Relaxed surfaces of InSb (F-43m)

Miller indices refer to the conventional cell with roughly a = 6.5 Å. A slab's termination, or an adsorbate's site, needn't be the most stable one. Unless it was free, the lattice is the bulk crystal's, which may come from another functional.

A (210) slab (22 In and 22 Sb atoms), relaxed in r2SCAN:
44
Lattice="6.5562 0 0 0 14.6601 0 0 0 30.4661" pbc="T T F"
Sb 5.657 2.933 7.452
Sb 4.877 12.576 8.318
Sb 1.241 4.697 8.433
In 6.282 0.391 8.571
In 1.855 7.774 8.554
In 3.458 3.081 9.377
In 6.205 10.476 9.697
Sb 4.845 7.946 9.817
Sb 1.95 0.774 10.219
In 0.028 5.807 10.82
In 3.454 13.104 10.75
Sb 1.772 10.925 11.527
Sb 4.941 3.705 11.725
In 3.441 8.679 12.194
In 0.136 1.515 12.324
Sb 1.698 6.588 13.012
Sb 5.037 13.931 12.986
In 0.108 11.734 13.713
In 3.318 4.434 13.901
Sb 5.012 9.513 14.407
Sb 1.737 2.191 14.567
In 3.43 0 15.233
In 0.081 7.33 15.233
Sb 1.737 12.469 15.899
Sb 5.012 5.148 16.059
In 3.318 10.227 16.565
In 0.108 2.926 16.753
Sb 5.037 0.729 17.48
Sb 1.698 8.073 17.454
In 0.136 13.145 18.142
In 3.441 5.981 18.272
Sb 4.941 10.956 18.741
Sb 1.772 3.735 18.939
In 0.028 8.853 19.646
In 3.454 1.556 19.716
Sb 1.95 13.886 20.247
Sb 4.845 6.714 20.649
In 6.205 4.184 20.77
In 3.458 11.58 21.09
In 1.855 6.887 21.912
In 6.282 14.27 21.896
Sb 1.241 9.963 22.033
Sb 4.877 2.084 22.148
Sb 5.657 11.727 23.014
